Relaxed crystal structures

Pb4GeTeS4 (R-3m), relaxed in r2SCAN+rVV10:
{"group": "R-3m", "cell": {"a": 4.196, "c": 51.624}, "sites": [["Pb", "6c", 0, 0, 0.2067], ["Pb", "6c", 0, 0, 0.3937], ["Ge", "3a", 0, 0, 0], ["Te", "3b", 0, 0, 0.5], ["S", "6c", 0, 0, 0.0938], ["S", "6c", 0, 0, 0.3061]]}
